Relaxed surfaces of ZnMgGa4Ir5Pt (Imm2)

Miller indices refer to the conventional cell with roughly a = 4.3 Å, b = 12.9 Å, c = 6.1 Å. A slab's termination, or an adsorbate's site, needn't be the most stable one. Unless it was free, the lattice is the bulk crystal's, which may come from another functional.

A (010) slab (8 Ga, 10 Ir, 2 Mg, 2 Pt and 2 Zn atoms), relaxed in RPBE with the first 8 atoms held:
24
Lattice="4.3489 0 0 0 6.1747 0 0 0 25.2838" pbc="T T F"
Pt 2.174 1.509 11.584
Mg 0 3.103 11.584
Ir 2.174 4.681 11.584
Zn 0 6.151 11.584
Ga 2.174 3.102 13.7
Ir 0 1.519 13.823
Ir 0 4.649 13.827
Ga 2.174 6.162 13.766
Ga 0 0.002 7.036
Ga 0 3.086 7.061
Ir 2.174 4.617 7.339
Ir 2.174 1.562 7.369
Ir 0 1.52 9.402
Ga 2.174 3.108 9.434
Ir 0 4.647 9.399
Ga 2.174 6.157 9.384
Ir 2.174 1.542 15.851
Ga 0 3.084 15.896
Ir 2.174 4.623 15.864
Ga 0 0.005 16.038
Ir 0 1.654 17.947
Pt 0 4.537 18.003
Mg 2.174 0.019 18.397
Zn 2.174 3.056 18.355

A (010) slab with H added as an adsorbate (16 Ga, 1 H, 20 Ir, 4 Mg, 4 Pt and 4 Zn atoms), relaxed in RPBE with the first 32 atoms held:
49
Lattice="4.3489 6.1747 0 -4.3489 6.1747 0 0 0 25.2838" pbc="T T F"
Ga 0 0.002 5.786
Ga 0 3.086 5.811
Ga 0 6.177 5.786
Ga 0 9.261 5.811
Ir -2.174 4.617 6.089
Ir 2.174 4.617 6.089
Ir -2.174 7.736 6.119
Ir 2.174 7.736 6.119
Ir 0 4.647 8.149
Ga -2.174 6.157 8.134
Ga 2.174 6.157 8.134
Ir 0 10.822 8.149
Ir 0 1.52 8.152
Ga -2.174 3.108 8.184
Ga 2.174 3.108 8.184
Ir 0 7.695 8.152
Mg 0 3.103 10.334
Ir -2.174 4.681 10.334
Ir 2.174 4.681 10.334
Zn 0 6.151 10.334
Pt -2.174 7.684 10.334
Pt 2.174 7.684 10.334
Mg 0 9.278 10.334
Zn 0 12.326 10.334
Ga -2.174 3.102 12.45
Ga 2.174 3.102 12.45
Ga -2.174 6.162 12.516
Ga 2.174 6.162 12.516
Ir 0 1.519 12.573
Ir 0 4.649 12.577
Ir 0 7.694 12.573
Ir 0 10.823 12.577
Ir -2.185 4.636 14.63
Ir 2.176 4.622 14.624
Ir -2.191 7.724 14.6
Ir 2.228 7.726 14.6
Ga 0.018 9.244 14.63
Ga 0.005 3.096 14.662
Ga -4.347 6.176 14.808
Ga 0.015 6.19 14.761
Pt -0.037 4.593 16.749
Ir -0.024 7.812 16.674
Pt -0.029 10.652 16.743
Ir -0.042 1.642 16.779
Zn 2.134 3.044 17.083
Zn 2.157 9.219 17.119
Mg -2.231 6.219 17.158
Mg 2.165 6.195 17.155
H 0.409 1.54 18.339

A (010) slab with H added as an adsorbate (16 Ga, 1 H, 20 Ir, 4 Mg, 4 Pt and 4 Zn atoms), relaxed in RPBE with the first 32 atoms held:
49
Lattice="4.3489 6.1747 0 -4.3489 6.1747 0 0 0 25.2838" pbc="T T F"
Mg -2.174 6.194 5.637
Mg 2.174 6.194 5.637
Zn -2.174 9.23 5.679
Zn 2.174 9.23 5.679
Pt 0 4.537 6.031
Pt 0 10.711 6.031
Ir 0 1.654 6.087
Ir 0 7.829 6.087
Ga 0 0.005 7.996
Ga 0 6.18 7.996
Ga 0 3.084 8.138
Ga 0 9.259 8.138
Ir -2.174 4.623 8.169
Ir 2.174 4.623 8.169
Ir -2.174 7.717 8.183
Ir 2.174 7.717 8.183
Ir 0 1.519 10.211
Ir 0 4.649 10.207
Ir 0 7.694 10.211
Ir 0 10.823 10.207
Ga -2.174 3.102 10.334
Ga 2.174 3.102 10.334
Ga -2.174 6.162 10.268
Ga 2.174 6.162 10.268
Mg 0 3.103 12.45
Ir -2.174 4.681 12.45
Ir 2.174 4.681 12.45
Zn 0 6.151 12.45
Pt -2.174 7.684 12.45
Pt 2.174 7.684 12.45
Mg 0 9.278 12.45
Zn 0 12.326 12.45
Ir 0.059 1.519 14.634
Ga -2.174 3.1 14.59
Ga 2.174 3.12 14.618
Ir 0.002 4.645 14.64
Ga 2.174 6.168 14.639
Ir -0.059 7.694 14.634
Ir -0.002 10.82 14.64
Ga -2.174 6.141 14.671
Ir 2.174 7.738 16.637
Ir -2.174 4.577 16.698
Ir 2.174 4.654 16.697
Ir -2.174 7.731 16.797
Ga 0 0.012 16.985
Ga 0.003 3.07 16.96
Ga 0 6.187 16.985
Ga -0.003 9.245 16.96
H -2.174 7.743 18.402

A (010) slab with H added as an adsorbate (16 Ga, 1 H, 20 Ir, 4 Mg, 4 Pt and 4 Zn atoms), relaxed in RPBE with the first 32 atoms held:
49
Lattice="4.3489 6.1747 0 -4.3489 6.1747 0 0 0 25.2838" pbc="T T F"
Ga 0 0.002 5.786
Ga 0 3.086 5.811
Ga 0 6.177 5.786
Ga 0 9.261 5.811
Ir -2.174 4.617 6.089
Ir 2.174 4.617 6.089
Ir -2.174 7.736 6.119
Ir 2.174 7.736 6.119
Ir 0 4.647 8.149
Ga -2.174 6.157 8.134
Ga 2.174 6.157 8.134
Ir 0 10.822 8.149
Ir 0 1.52 8.152
Ga -2.174 3.108 8.184
Ga 2.174 3.108 8.184
Ir 0 7.695 8.152
Mg 0 3.103 10.334
Ir -2.174 4.681 10.334
Ir 2.174 4.681 10.334
Zn 0 6.151 10.334
Pt -2.174 7.684 10.334
Pt 2.174 7.684 10.334
Mg 0 9.278 10.334
Zn 0 12.326 10.334
Ga -2.174 3.102 12.45
Ga 2.174 3.102 12.45
Ga -2.174 6.162 12.516
Ga 2.174 6.162 12.516
Ir 0 1.519 12.573
Ir 0 4.649 12.577
Ir 0 7.694 12.573
Ir 0 10.823 12.577
Ga 0 3.057 14.645
Ir -2.177 4.632 14.616
Ir 2.177 4.632 14.616
Ir -2.179 7.719 14.599
Ir 2.179 7.719 14.599
Ga 0 9.285 14.646
Ga 0 0.004 14.783
Ga 0 6.183 14.812
Pt 0 4.453 16.739
Ir 0 7.894 16.696
Ir 0 1.593 16.781
Pt 0 10.725 16.826
Mg -2.099 6.195 17.113
Mg 2.099 6.195 17.113
Zn -2.181 9.216 17.172
Zn 2.181 9.216 17.172
H 0 0.082 17.725

A (010) slab with OH added as an adsorbate (16 Ga, 1 H, 20 Ir, 4 Mg, 1 O, 4 Pt and 4 Zn atoms), relaxed in RPBE with the first 32 atoms held:
50
Lattice="4.3489 6.1747 0 -4.3489 6.1747 0 0 0 25.2838" pbc="T T F"
Ga 0 0.002 5.786
Ga 0 3.086 5.811
Ga 0 6.177 5.786
Ga 0 9.261 5.811
Ir -2.174 4.617 6.089
Ir 2.174 4.617 6.089
Ir -2.174 7.736 6.119
Ir 2.174 7.736 6.119
Ir 0 4.647 8.149
Ga -2.174 6.157 8.134
Ga 2.174 6.157 8.134
Ir 0 10.822 8.149
Ir 0 1.52 8.152
Ga -2.174 3.108 8.184
Ga 2.174 3.108 8.184
Ir 0 7.695 8.152
Mg 0 3.103 10.334
Ir -2.174 4.681 10.334
Ir 2.174 4.681 10.334
Zn 0 6.151 10.334
Pt -2.174 7.684 10.334
Pt 2.174 7.684 10.334
Mg 0 9.278 10.334
Zn 0 12.326 10.334
Ga -2.174 3.102 12.45
Ga 2.174 3.102 12.45
Ga -2.174 6.162 12.516
Ga 2.174 6.162 12.516
Ir 0 1.519 12.573
Ir 0 4.649 12.577
Ir 0 7.694 12.573
Ir 0 10.823 12.577
Ir -2.185 4.646 14.631
Ir 2.167 4.617 14.609
Ir -2.181 7.722 14.645
Ir 2.22 7.729 14.607
Ga 0.016 9.246 14.616
Ga 0 3.082 14.662
Ga 0.003 0.007 14.776
Ga 0.008 6.19 14.758
Ir -0.111 1.617 16.718
Pt -0.041 4.578 16.741
Ir 0.006 7.827 16.667
Pt -0.022 10.682 16.715
Zn 2.155 3.092 17.056
Mg 2.131 6.171 17.114
Zn 2.144 9.245 17.109
Mg -2.183 6.191 17.262
O -3.066 7.588 18.435
H 0.775 1.469 19.259

A (010) slab with OH added as an adsorbate (16 Ga, 1 H, 20 Ir, 4 Mg, 1 O, 4 Pt and 4 Zn atoms), relaxed in RPBE with the first 32 atoms held:
50
Lattice="4.3489 6.1747 0 -4.3489 6.1747 0 0 0 25.2838" pbc="T T F"
Ga 0 0.002 5.786
Ga 0 3.086 5.811
Ga 0 6.177 5.786
Ga 0 9.261 5.811
Ir -2.174 4.617 6.089
Ir 2.174 4.617 6.089
Ir -2.174 7.736 6.119
Ir 2.174 7.736 6.119
Ir 0 4.647 8.149
Ga -2.174 6.157 8.134
Ga 2.174 6.157 8.134
Ir 0 10.822 8.149
Ir 0 1.52 8.152
Ga -2.174 3.108 8.184
Ga 2.174 3.108 8.184
Ir 0 7.695 8.152
Mg 0 3.103 10.334
Ir -2.174 4.681 10.334
Ir 2.174 4.681 10.334
Zn 0 6.151 10.334
Pt -2.174 7.684 10.334
Pt 2.174 7.684 10.334
Mg 0 9.278 10.334
Zn 0 12.326 10.334
Ga -2.174 3.102 12.45
Ga 2.174 3.102 12.45
Ga -2.174 6.162 12.516
Ga 2.174 6.162 12.516
Ir 0 1.519 12.573
Ir 0 4.649 12.577
Ir 0 7.694 12.573
Ir 0 10.823 12.577
Ga -0.001 3.081 14.631
Ir -2.174 4.636 14.614
Ir 2.174 4.613 14.608
Ir 2.174 7.721 14.621
Ga 0.001 9.256 14.631
Ir -2.174 7.719 14.656
Ga -4.345 6.176 14.761
Ga -0.004 6.176 14.761
Ir -0.092 1.64 16.674
Pt -0.012 4.539 16.725
Ir 0.092 7.815 16.674
Pt 0.012 10.713 16.725
Zn 2.174 3.11 17.047
Mg -2.174 6.155 17.197
Mg 2.174 6.155 17.154
Zn 2.174 9.258 17.17
O -2.174 7.704 18.442
H -2.174 7.885 19.395

A (010) slab with OH added as an adsorbate (16 Ga, 1 H, 20 Ir, 4 Mg, 1 O, 4 Pt and 4 Zn atoms), relaxed in RPBE with the first 32 atoms held:
50
Lattice="4.3489 6.1747 0 -4.3489 6.1747 0 0 0 25.2838" pbc="T T F"
Ga 0 0.002 5.786
Ga 0 3.086 5.811
Ga 0 6.177 5.786
Ga 0 9.261 5.811
Ir -2.174 4.617 6.089
Ir 2.174 4.617 6.089
Ir -2.174 7.736 6.119
Ir 2.174 7.736 6.119
Ir 0 4.647 8.149
Ga -2.174 6.157 8.134
Ga 2.174 6.157 8.134
Ir 0 10.822 8.149
Ir 0 1.52 8.152
Ga -2.174 3.108 8.184
Ga 2.174 3.108 8.184
Ir 0 7.695 8.152
Mg 0 3.103 10.334
Ir -2.174 4.681 10.334
Ir 2.174 4.681 10.334
Zn 0 6.151 10.334
Pt -2.174 7.684 10.334
Pt 2.174 7.684 10.334
Mg 0 9.278 10.334
Zn 0 12.326 10.334
Ga -2.174 3.102 12.45
Ga 2.174 3.102 12.45
Ga -2.174 6.162 12.516
Ga 2.174 6.162 12.516
Ir 0 1.519 12.573
Ir 0 4.649 12.577
Ir 0 7.694 12.573
Ir 0 10.823 12.577
Ir -2.176 4.637 14.623
Ir 2.176 4.637 14.623
Ir -2.227 7.731 14.605
Ir 2.227 7.731 14.605
Ga 0 9.233 14.619
Ga 0 3.096 14.683
Ga 0 0.004 14.784
Ga 0 6.192 14.765
Ir 0 7.812 16.676
Pt 0 10.675 16.702
Ir 0 1.592 16.785
Pt 0 4.592 16.763
Zn -2.167 9.242 17.028
Zn 2.167 9.242 17.028
Mg -2.163 6.19 17.198
Mg 2.163 6.19 17.198
O 0 1.183 18.798
H 0 2.033 19.271
